Relaxed structures: Pnma Co2Si(001) on F-43m SiC(110)

3 cells of Co2Si(001) on 4 of SiC(110), with [1-10] along [1-10]; the film is strained by +4.7% and −2.9% in the plane and +0.0% along its normal. The learned potential PET-MAD placed the film on the substrate, for up to three pairs of terminations. DFT then relaxed up to 6 Å on each side of the interface, with the rest of the substrate held and the rest of the film rigid, and the same atoms of each slab alone.

The interface (48 C, 48 Co and 72 Si atoms), relaxed in r2SCAN+rVV10:
168
Lattice="6.1523 0 0 0 8.7007 0 0 0 44.8" pbc="T T F"
C 3.074 1.129 6.855
C 6.15 1.129 6.855
C 3.074 5.479 6.855
C 6.15 5.479 6.855
Si 1.534 1.952 7.092
Si 4.611 1.952 7.092
Si 1.534 6.303 7.092
Si 4.611 6.303 7.092
Si 3.075 0.003 8.324
Si 6.151 0.003 8.324
Si 3.075 4.353 8.324
Si 6.151 4.353 8.324
C 1.536 3.291 8.361
C 4.612 3.291 8.361
C 1.536 7.641 8.361
C 4.612 7.641 8.361
C 3.075 1.085 9.906
C 6.151 1.085 9.906
Si 1.537 2.173 9.932
Si 4.613 2.173 9.932
C 3.075 5.435 9.906
C 6.151 5.435 9.906
Si 1.537 6.523 9.932
Si 4.613 6.523 9.932
Si 3.075 0.003 11.447
Si 6.151 0.003 11.447
Si 3.075 4.353 11.447
Si 6.151 4.353 11.447
C 1.536 3.267 11.45
C 4.613 3.267 11.45
C 1.536 7.617 11.45
C 4.613 7.617 11.45
C 0 1.088 12.985
C 3.076 1.088 12.985
Si 1.538 2.175 12.985
Si 4.614 2.175 12.985
C 0 5.438 12.985
C 3.076 5.438 12.985
Si 1.538 6.526 12.985
Si 4.614 6.526 12.985
Si 0 0 14.523
Si 3.076 0 14.523
C 1.538 3.263 14.523
C 4.614 3.263 14.523
Si 0 4.35 14.523
Si 3.076 4.35 14.523
C 1.538 7.613 14.523
C 4.614 7.613 14.523
C 0 1.088 16.061
C 3.076 1.088 16.061
Si 1.538 2.175 16.061
Si 4.614 2.175 16.061
C 0 5.438 16.061
C 3.076 5.438 16.061
Si 1.538 6.526 16.061
Si 4.614 6.526 16.061
Si 0 0 17.599
Si 3.076 0 17.599
C 1.538 3.263 17.599
C 4.614 3.263 17.599
Si 0 4.35 17.599
Si 3.076 4.35 17.599
C 1.538 7.613 17.599
C 4.614 7.613 17.599
C 3.065 1.09 19.14
C 6.145 1.095 19.127
Si 1.531 2.18 19.142
Si 4.604 2.179 19.137
C 3.066 5.435 19.145
C 6.144 5.436 19.139
Si 1.529 6.523 19.145
Si 4.605 6.523 19.129
Si 6.138 0.001 20.647
C 4.598 7.625 20.646
C 1.519 3.258 20.692
C 4.599 3.264 20.677
Si 3.055 4.347 20.691
Si 6.139 4.349 20.683
C 1.517 7.614 20.69
Si 3.054 8.699 20.677
C 3.045 1.089 22.216
C 6.13 1.078 22.189
Si 1.518 2.171 22.246
Si 4.582 2.159 22.21
C 3.052 5.483 22.217
C 6.121 5.458 22.21
Si 4.583 6.527 22.161
Si 1.51 6.543 22.257
Si 6.086 8.586 23.611
C 4.559 3.258 23.689
C 1.539 3.351 23.685
Si 3.106 4.396 23.75
C 4.55 7.604 23.659
Si 3.083 0.034 23.792
Si 6.057 4.356 23.754
C 1.547 7.578 23.847
Co 3.529 2.375 25.183
Co 1.294 0.278 25.252
Si 4.297 6.802 25.349
Si 1.484 3.648 25.565
Co 1.901 6.724 25.642
Si 5.469 1.192 25.708
Co 0.055 5.509 25.673
Co 3.423 4.814 26.09
Co 3.479 0.222 26.293
Co 5.455 3.329 26.439
Co 1.376 1.836 26.912
Co 5.617 7.746 26.899
Si 3.376 2.742 27.475
Si 1.56 8.265 27.477
Si 5.275 5.505 27.637
Co 3.396 6.918 27.749
Co 1.249 4.175 27.781
Co 5.229 1.335 27.909
Co 2.933 0.805 28.727
Co 0.888 6.526 28.685
Co 5.046 3.622 28.791
Si 2.756 5.234 29.036
Si 4.773 8.148 29.044
Si 0.742 2.347 29.058
Co 0.707 0.14 29.731
Co 2.785 3.084 29.758
Co 4.802 5.955 29.799
Co 2.756 7.408 30.222
Co 4.806 1.6 30.282
Co 0.725 4.521 30.252
Si 2.763 0.882 31.003
Si 4.813 3.783 31.003
Si 0.712 6.683 31.003
Co 0.873 2.22 31.305
Co 2.924 5.12 31.305
Co 4.975 8.021 31.305
Co 3.273 2.694 32.208
Co 5.324 5.594 32.208
Co 1.222 8.495 32.208
Si 5.488 1.13 32.509
Si 1.387 4.03 32.509
Si 3.438 6.93 32.509
Co 3.45 0.396 33.246
Co 5.501 3.297 33.246
Co 1.4 6.197 33.246
Co 1.402 1.844 33.709
Co 3.452 4.744 33.709
Co 5.503 7.645 33.709
Si 3.419 2.592 34.486
Si 5.47 5.493 34.486
Si 1.368 8.393 34.486
Co 5.309 1.256 34.786
Co 1.208 4.156 34.786
Co 3.258 7.057 34.786
Co 2.924 0.767 35.637
Co 4.975 3.667 35.637
Co 0.874 6.567 35.637
Si 0.765 2.295 35.909
Si 2.816 5.195 35.909
Si 4.866 8.095 35.909
Co 0.731 0.142 36.791
Co 2.782 3.042 36.791
Co 4.833 5.942 36.791
Co 4.805 1.61 37.165
Co 0.704 4.511 37.165
Co 2.755 7.411 37.165
Si 2.698 0.928 37.915
Si 4.749 3.828 37.915
Si 0.647 6.728 37.915
Co 0.76 2.296 38.097
Co 2.811 5.196 38.097
Co 4.862 8.096 38.097

The strained slab of Pnma Co2Si(001) alone (48 Co and 24 Si atoms), relaxed in r2SCAN+rVV10:
72
Lattice="6.1523 0 0 0 8.7007 0 0 0 25.92" pbc="T T F"
Co 3.213 2.694 6.572
Co 5.264 5.594 6.572
Co 1.162 8.495 6.572
Si 5.368 1.171 6.757
Si 1.266 4.072 6.757
Si 3.317 6.971 6.757
Co 3.305 0.454 7.551
Co 5.355 3.354 7.551
Co 1.254 6.255 7.551
Co 1.214 1.934 7.86
Co 3.264 4.834 7.86
Co 5.315 7.734 7.86
Si 3.262 2.66 8.768
Si 5.312 5.561 8.768
Si 1.211 8.46 8.768
Co 5.202 1.29 9.052
Co 1.1 4.19 9.052
Co 3.151 7.09 9.052
Co 2.83 0.789 9.934
Co 4.881 3.69 9.934
Co 0.779 6.59 9.934
Si 0.621 2.353 10.21
Si 2.672 5.253 10.21
Si 4.723 8.153 10.21
Co 0.597 0.193 10.992
Co 2.648 3.093 10.992
Co 4.699 5.993 10.992
Co 4.704 1.641 11.463
Co 0.602 4.541 11.463
Co 2.653 7.441 11.463
Si 2.649 0.918 12.208
Si 4.7 3.818 12.208
Si 0.598 6.718 12.208
Co 0.76 2.256 12.509
Co 2.81 5.156 12.509
Co 4.861 8.056 12.509
Co 3.159 2.729 13.412
Co 5.21 5.63 13.412
Co 1.109 8.53 13.412
Si 5.375 1.165 13.713
Si 1.273 4.065 13.713
Si 3.324 6.965 13.713
Co 3.337 0.432 14.451
Co 5.388 3.332 14.451
Co 1.286 6.232 14.451
Co 1.288 1.879 14.914
Co 3.339 4.78 14.914
Co 5.389 7.68 14.914
Si 3.305 2.628 15.691
Si 5.356 5.528 15.691
Si 1.255 8.428 15.691
Co 5.195 1.291 15.99
Co 1.094 4.192 15.99
Co 3.145 7.092 15.99
Co 2.811 0.802 16.841
Co 4.862 3.703 16.841
Co 0.76 6.603 16.841
Si 0.651 2.33 17.114
Si 2.702 5.231 17.114
Si 4.753 8.131 17.114
Co 0.618 0.177 17.996
Co 2.668 3.077 17.996
Co 4.719 5.978 17.996
Co 4.692 1.646 18.37
Co 0.59 4.546 18.37
Co 2.641 7.446 18.37
Si 2.584 0.963 19.12
Si 4.635 3.863 19.12
Si 0.533 6.764 19.12
Co 0.646 2.331 19.302
Co 2.697 5.231 19.302
Co 4.748 8.132 19.302
